Relaxed surfaces of TaCa2Cu3O6 (C2/m)

Miller indices refer to the conventional cell with roughly a = 5.9 Å, b = 10.2 Å, c = 6.1 Å, beta = 109.2°. A slab's termination, or an adsorbate's site, needn't be the most stable one. Unless it was free, the lattice is the bulk crystal's, which may come from another functional.

A (010) slab (6 Ca, 9 Cu, 18 O and 3 Ta atoms), relaxed in r2SCAN:
36
Lattice="5.8563 0 0 1.9927 5.7225 0 0 0 28.597" pbc="T T F"
Ca 0 0 7.611
O 3.86 1.062 7.79
O 3.989 4.661 7.79
Cu 3.925 2.861 7.874
Ta 2.928 0 9.147
O 1.207 1.065 9.172
Cu 0.996 2.861 9.228
O 6.642 4.658 9.172
O 3.763 1.046 10.675
Cu 3.925 2.861 10.663
O 4.086 4.677 10.675
Ca 0 0 10.926
Ca 2.928 0 12.587
O 0.847 1.053 12.824
Cu 0.996 2.861 12.834
O 7.002 4.669 12.824
Ta 0 0 14.299
O 4.164 1.062 14.299
Cu 3.925 2.861 14.299
O 3.685 4.66 14.299
O 0.847 1.053 15.773
Cu 0.996 2.861 15.763
O 7.002 4.669 15.773
Ca 2.928 0 16.01
Ca 0 0 17.671
O 3.763 1.046 17.922
Cu 3.925 2.861 17.934
O 4.086 4.677 17.922
Ta 2.928 0 19.45
O 1.207 1.065 19.425
Cu 0.996 2.861 19.369
O 6.642 4.658 19.425
Cu 3.925 2.861 20.723
O 3.86 1.062 20.807
O 3.989 4.661 20.807
Ca 0 0 20.986

A (100) slab (8 Ca, 12 Cu, 24 O and 4 Ta atoms), relaxed in r2SCAN:
48
Lattice="6.0596 0 0 0 10.1787 0 0 0 24.9464" pbc="T T F"
O 0.313 0 7.69
O 0.331 3.649 7.961
O 0.331 6.53 7.961
Ca 5.192 1.702 8.271
Ca 5.192 8.477 8.271
Cu 1.918 0 8.433
Cu 2.095 3.732 8.397
Cu 2.095 6.446 8.397
O 3.886 3.714 8.718
Ta 5.342 5.089 8.666
O 3.886 6.464 8.718
O 3.637 0 9.064
O 5.524 5.089 10.537
O 5.311 1.487 10.602
O 5.311 8.691 10.602
Ta 4.02 0 10.983
Cu 1.012 1.436 11.088
Ca 3.997 3.355 11.098
Ca 3.997 6.823 11.098
Cu 1.012 8.743 11.088
Cu 1.103 5.089 11.318
O 2.775 1.467 11.555
O 2.775 8.712 11.555
O 2.762 5.089 11.99
O 4.542 0 12.956
O 4.529 3.623 13.391
O 4.529 6.556 13.391
Cu 0.142 0 13.628
Ca 3.308 1.734 13.849
Ca 3.308 8.445 13.849
Cu 0.233 3.654 13.858
Cu 0.233 6.525 13.858
Ta 3.284 5.089 13.964
O 1.993 3.602 14.344
O 1.993 6.577 14.344
O 1.781 0 14.409
O 3.667 5.089 15.882
O 3.418 1.375 16.229
O 3.418 8.804 16.229
Ta 1.962 0 16.281
Cu 5.209 1.357 16.549
Cu 5.387 5.089 16.514
Cu 5.209 8.822 16.549
Ca 2.112 3.388 16.675
Ca 2.112 6.791 16.675
O 0.914 1.44 16.986
O 0.914 8.739 16.986
O 0.932 5.089 17.256

A (13-1) slab (8 Ca, 12 Cu, 24 O and 4 Ta atoms), relaxed in r2SCAN:
48
Lattice="6.9047 0 0 -1.9893 8.8829 0 0 0 25.0294" pbc="T T F"
O 1.265 5.131 7.771
O 6.418 1.838 7.936
O 3.022 8.245 8.078
Ca 3.169 5.97 8.326
Cu -0.118 6.116 8.252
Cu 3.357 0.004 8.427
Ca 1.405 3.066 8.373
Cu 4.983 2.69 8.637
Ta 6.676 0.089 8.69
O 1.7 0.664 8.744
O 5.311 7.104 8.683
O 3.598 3.727 9.175
O 6.555 0.166 10.572
O 1.446 3.238 10.72
O 3.011 5.892 10.654
Ca 1.842 0.934 11.086
Ta 3.269 3.97 11.118
Ca 5.141 6.774 11.069
Cu 5.195 1.183 11.247
Cu -0.182 3.821 11.295
Cu 1.605 6.811 11.341
O 3.706 2.101 11.694
O 5.103 4.561 11.686
O 0.159 7.687 11.982
O 2.767 4.247 13.048
O 1.21 0.95 13.335
O 4.728 7.373 13.343
Cu 1.322 5.123 13.689
Cu 3.108 8.114 13.735
Cu -0.28 1.868 13.782
Ca 3.073 2.117 13.943
Ta -0.343 7.964 13.911
Ca 4.69 5.16 13.96
O 1.48 8.697 14.31
O -0.085 6.042 14.375
O 5.265 2.886 14.457
O -0.672 8.207 15.854
O 3.215 2.387 16.286
Ta 5.145 2.962 16.339
O 4.52 4.83 16.346
Cu -0.068 0.361 16.393
Cu 1.558 3.048 16.602
Ca -0.243 5.965 16.704
Ca 1.522 8.868 16.657
Cu 3.044 5.819 16.777
O -0.096 3.689 16.951
O 5.402 1.213 17.094
O 1.661 6.803 17.258
